Relaxed crystal structures

Ca2N (R-3m), relaxed in PBE:
{"group": "R-3m", "cell": {"a": 3.604, "c": 19.256}, "sites": [["Ca", "6c", 0, 0, 0.2683], ["N", "3a", 0, 0, 0]]}

CaN2 (I4/mmm), relaxed in PBE:
{"group": "I4/mmm", "cell": {"a": 3.616, "c": 5.963}, "sites": [["Ca", "2a", 0, 0, 0], ["N", "4e", 0, 0, 0.3949]]}

Ca4N5 (Pbam), relaxed in PBE:
{"group": "Pbam", "cell": {"a": 6.525, "b": 11.636, "c": 3.573}, "sites": [["Ca", "4h", 0.2386, 0.0407, 0.5], ["Ca", "4g", 0.3922, 0.3038, 0], ["N", "2a", 0, 0, 0], ["N", "4h", 0.1431, 0.2337, 0.5], ["N", "4h", 0.0973, 0.3418, 0.5]]}

LiCa2N3 (P63/mmc), relaxed in PBE:
{"group": "P6_3/mmc", "cell": {"a": 3.494, "c": 15.605}, "sites": [["Ca", "4f", "1/3", "2/3", 0.0815], ["Li", "2b", 0, 0, 0.25], ["N", "2a", 0, 0, 0], ["N", "4f", "1/3", "2/3", 0.7093]]}

Ca2N3 (R-3m), relaxed in PBE:
{"group": "R-3m", "cell": {"a": 3.543, "c": 22.25}, "sites": [["Ca", "6c", 0, 0, 0.2766], ["N", "3a", 0, 0, 0], ["N", "6c", 0, 0, 0.4736]]}

LiCa3N5 (R3m), no spin, relaxed in PBE:
{"group": "R3m", "cell": {"a": 3.492, "c": 35.636}, "sites": [["Ca", "3a", 0, 0, 0.3684], ["Ca", "3a", 0, 0, 0.5027], ["Ca", "3a", 0, 0, 0.6295], ["Li", "3a", 0, 0, 0.1037], ["N", "3a", 0, 0, -0.0009], ["N", "3a", 0, 0, 0.7557], ["N", "3a", 0, 0, 0.7929], ["N", "3a", 0, 0, 0.2112], ["N", "3a", 0, 0, 0.2451]]}

Ca3CrN3 (Cmcm), relaxed in PBE:
{"group": "Cmcm", "cell": {"a": 8.437, "b": 10.26, "c": 5.052}, "sites": [["Ca", "8g", 0.2861, 0.3829, 0.25], ["Ca", "4c", 0, 0.6077, 0.25], ["Cr", "4c", 0, 0.1959, 0.25], ["N", "4c", 0, 0.3739, 0.25], ["N", "8g", 0.1909, 0.1269, 0.25]]}

Li2Ca6N9 (P-3m1), relaxed in PBE:
{"group": "P-3m1", "cell": {"a": 3.493, "c": 23.348}, "sites": [["Ca", "2d", "1/3", "2/3", 0.0545], ["Ca", "2d", "1/3", "2/3", 0.2783], ["Ca", "2d", "1/3", "2/3", 0.6123], ["Li", "2c", 0, 0, 0.1666], ["N", "1a", 0, 0, 0], ["N", "2c", 0, 0, 0.3336], ["N", "2d", "1/3", "2/3", 0.8602], ["N", "2d", "1/3", "2/3", 0.8056], ["N", "2c", 0, 0, 0.4751]]}
